Relaxed crystal structures

FeNi8 (P-31m), relaxed in r2SCAN:
{"group": "P-31m", "cell": {"a": 4.277, "c": 6.041}, "sites": [["Fe", "1a", 0, 0, 0], ["Ni", "2c", "1/3", "2/3", 0], ["Ni", "6k", 0.3332, 0, 0.3326]]}
